Relaxed surfaces of CV7Sc7ZrO32 (Cm)

Miller indices refer to the conventional cell with roughly a = 13.6 Å, b = 13.5 Å, c = 9.3 Å, beta = 139.4°. A slab's termination, or an adsorbate's site, needn't be the most stable one. Unless it was free, the lattice is the bulk crystal's, which may come from another functional.

A (010) slab (2 C, 64 O, 14 Sc, 14 V and 2 Zr atoms), relaxed in r2SCAN with the first 40 atoms held:
96
Lattice="8.9376 0 0 -1.0069 9.2244 0 0 0 27.7845" pbc="T T F"
V 4.449 -0.001 12.213
O 2.763 0.117 12.197
Sc 0.899 1.149 12.161
Sc 6.457 2.268 12.233
O -0.301 2.906 12.184
O 4.629 3.37 12.23
V 2.947 3.455 12.175
V 8.414 4.611 12.216
O 6.728 4.73 12.232
O 2.735 5.154 12.165
Sc 1.484 6.881 12.196
O 3.664 7.519 12.245
O -0.344 7.982 12.199
O 7.707 0.542 12.264
Sc 4.865 5.761 12.268
V 6.912 8.067 12.254
O 5.174 0.827 13.507
O 2.204 2.697 13.491
O 0.218 5.415 13.517
O 6.18 7.186 13.523
O 0.743 0.827 14.261
O 6.805 2.652 14.29
O 1.789 7.195 14.285
O 4.473 5.47 14.509
O 7.338 0.089 15.595
O 3.124 0.448 15.595
Sc 5.431 1.24 15.595
Zr 2.248 2.372 15.595
O 4.144 2.703 15.595
O 0.311 3.503 15.595
V 7.517 3.476 15.595
O 2.608 4.781 15.595
O 7.208 5.143 15.595
C 3.835 5.194 15.595
Sc 0.562 5.775 15.595
Sc 5.976 6.884 15.595
O -0.731 7.497 15.595
V 2.492 8.025 15.595
O 4.179 8.035 15.595
V -0.936 9.215 15.595
O 6.696 2.364 7.63
O 4.78 5.751 7.61
O 1.858 7.232 7.569
O 0.517 1.063 7.901
O 8.006 6.802 8.385
O 2.42 4.591 8.592
O 3.241 0.607 8.655
O 0.15 3.687 8.699
V 2.568 8.149 8.734
O 4.341 8.274 8.657
O 4.262 2.902 8.76
V 7.39 3.347 8.807
V 4.141 4.666 8.751
C -0.037 0.576 8.93
Sc 5.547 1.202 8.907
Sc 1.979 2.377 8.873
Sc 0.727 5.877 8.89
Zr 6.149 6.917 8.852
O 6.766 9.168 8.91
O 6.562 4.79 9.01
O 0.582 0.837 10.057
O 1.858 7.324 10.102
O 6.877 2.412 10.17
O 4.472 5.506 10.202
O 5.164 0.812 10.915
O 2.211 2.616 10.884
O 0.219 5.475 10.932
O 6.212 7.227 10.933
O 4.473 5.475 16.682
O 0.766 0.872 16.892
O 6.802 2.624 16.888
O 1.781 7.172 16.89
O 6.135 7.267 17.647
O 5.174 0.767 17.685
O 2.209 2.752 17.713
O 0.265 5.338 17.683
Sc 4.907 5.906 18.796
Sc 0.964 1.352 18.889
Sc 6.44 2.109 18.876
Sc 1.458 6.749 18.901
O 6.718 4.88 19.029
V 6.915 8.006 19.031
V 4.412 0.036 19.061
O 2.713 0.193 19.112
O 7.851 0.529 19.084
O 4.7 3.301 19.094
V 3.005 3.448 19.097
V 8.399 4.653 19.062
O 3.53 7.522 19.084
O -0.344 7.794 19.072
O 8.479 2.905 19.171
O 2.881 5.181 19.163
O 5.283 0.854 20.218
O 2.155 2.612 20.248
O 0.313 5.466 20.233
O 6.034 7.206 20.183

A (20-1) slab (2 C, 64 O, 14 Sc, 14 V and 2 Zr atoms), relaxed in r2SCAN with the first 40 atoms held:
96
Lattice="9.0947 0 0 -0.9589 9.0441 0 0 0 27.7925" pbc="T T F"
Sc 1.071 1.19 12.096
V 4.643 0.104 12.16
O 2.945 0.152 12.171
O 7.88 0.602 12.218
Sc 6.698 2.362 12.203
O -0.16 2.945 12.171
O 4.852 3.434 12.23
V 3.15 3.502 12.221
V -0.386 4.628 12.16
O 7.011 4.686 12.199
O 2.904 5.187 12.23
Sc 5.133 5.706 12.225
Sc 1.643 6.909 12.203
O 3.921 7.466 12.199
O -0.232 7.9 12.218
V 7.163 7.963 12.22
O 5.388 0.979 13.44
O 0.406 5.461 13.44
O 2.41 2.679 13.494
O 6.395 7.109 13.515
O 0.823 0.915 14.293
O 7.051 2.709 14.277
O 1.95 7.297 14.277
O 4.746 5.275 14.424
C 4.001 4.447 15.086
O 4.39 3.256 15.389
O 2.775 4.709 15.389
Sc 5.738 1.403 15.496
V 7.812 3.571 15.546
O 7.542 5.238 15.476
Sc 0.791 5.854 15.496
V 2.728 8.145 15.546
O 4.414 8.053 15.476
V 0.145 0.161 15.624
O 7.531 0.255 15.588
O 3.509 0.802 15.565
Sc 2.21 2.457 15.607
O 0.428 3.574 15.565
O -0.54 7.516 15.588
Zr 6.124 6.808 15.721
O 6.844 2.548 7.502
O 1.812 7.075 7.502
O 4.944 5.496 7.611
O 0.514 0.572 7.713
C 7.861 8.739 8.159
O 8.203 7.503 8.394
O 6.597 8.948 8.394
O 3.303 0.658 8.489
O 0.306 3.354 8.489
O 4.459 2.911 8.727
V 7.669 3.416 8.652
O 2.424 4.741 8.727
O 7.518 5.136 8.676
V 2.588 7.987 8.652
O 4.315 8.018 8.676
Sc 5.732 1.268 8.828
V 4.134 4.596 8.771
Sc 0.656 5.834 8.828
Sc 6.093 6.773 8.867
Zr 1.73 1.923 9.006
O 7.047 2.609 10.044
O 1.851 7.283 10.044
O 4.845 5.386 10.149
O 0.783 0.87 10.213
O 5.345 0.895 10.825
O 0.326 5.409 10.825
O 2.437 2.709 10.86
O 6.463 7.185 10.884
O 0.93 1.034 16.878
O 7.06 2.82 16.851
O 5.123 5.695 16.925
O 2.06 7.318 16.851
O 5.473 1.03 17.578
O 2.552 2.837 17.632
O 0.447 5.551 17.578
O 6.744 7.497 17.626
Sc 5.293 5.884 18.834
Sc 1.26 1.401 18.894
Sc 6.776 2.486 18.892
Sc 1.758 7 18.892
O 3.075 0.293 19.025
V 4.797 0.274 18.983
O -0.033 3.089 19.025
V 3.243 3.604 19.018
V -0.234 4.799 18.983
O 4.969 3.589 19.078
O 7.137 4.788 19.055
O 3.045 5.319 19.078
O 4.009 7.602 19.055
V 7.34 8.159 19.1
O 8.107 0.839 19.159
O -0.02 8.15 19.159
O 5.592 1.164 20.144
O 0.568 5.684 20.144
O 2.447 2.72 20.18
O 6.524 7.252 20.211
